Relaxed point defects in Cd4ZnO5 (R3m)

Each is one defect in a periodic cell, named by the atoms that it adds and removes. Nearby atoms may have rearranged, and its site needn't be the most stable one. Unless it was free, the lattice is the bulk crystal's, which may come from another functional.

One interstitial B atom (BCd28O35Zn7), relaxed in r2SCAN with the lattice free:
71
Lattice="-8.6935 -3.0627 0.017 6.9454 -6.097 0.1569 13.9953 16.0055 14.3333" pbc="T T T"
Cd -5.231 -2.921 0.037
Cd -3.551 -6.01 0.105
Cd 3.335 -5.915 0.145
O 0.077 0.096 1.859
Cd -2.022 -0.424 2.101
O 1.714 -2.993 2.21
O 3.502 0.087 2.218
O 0.104 -5.997 2.307
O 5.226 -3.015 2.288
Cd 0.098 2.05 2.883
Cd 3.688 2.17 2.891
Cd 3.424 -4.14 2.956
Cd 1.647 -0.927 2.998
Cd 5.155 -0.995 3.127
Cd 0.014 -3.984 3.152
O -1.763 -2.495 3.157
O -1.659 -0.381 4.26
B 6.996 1.322 4.353
O 5.201 4.934 4.987
O 3.577 1.738 5.095
O 0.138 1.973 5.077
O 1.715 -1.242 5.196
O 5.126 -1.397 5.271
O 8.901 -1.349 5.273
Zn 7.036 4.169 5.54
O 7.003 0.708 5.555
Zn 3.629 3.763 5.643
Zn 0.104 3.959 5.628
Zn 1.751 0.852 5.672
Zn 3.399 -2.295 5.778
Zn 4.97 0.494 5.931
Zn 9.017 0.548 5.971
O 7.032 3.901 7.455
O 5.197 6.882 7.55
O 8.768 7 7.545
O 3.591 3.828 7.578
O 10.453 3.893 7.586
O 5.108 0.746 7.825
O 8.84 0.787 7.866
Cd 7.022 5.945 8.295
Cd 5.354 2.835 8.374
Cd 8.712 2.883 8.443
Cd 10.49 5.936 8.356
Cd 0.029 5.959 8.381
Cd 3.587 5.786 8.539
Cd 12.045 2.778 8.591
O 7.022 5.985 10.48
O 14.039 5.967 10.55
O 8.743 2.895 10.646
O 10.492 5.93 10.55
O 5.185 8.943 10.604
O 8.711 9.017 10.556
O 12.215 8.928 10.685
Cd 12.284 4.946 11.3
Cd 8.718 4.953 11.362
Cd 10.401 7.94 11.395
Cd 6.98 7.977 11.377
Cd 14.052 7.983 11.377
Cd 8.765 11.038 11.365
Cd 12.145 10.967 11.4
O 5.334 11.07 13.377
O 10.404 7.981 13.589
O 14.087 8.074 13.56
O 17.372 8.081 13.575
O 12.197 11.042 13.639
O 8.765 11.067 13.556
O 15.682 11.094 13.553
Cd 12.226 13.149 13.873
Cd 12.29 7.061 14.17
Cd 15.694 13.131 14.347
Cd 13.976 10.059 14.443
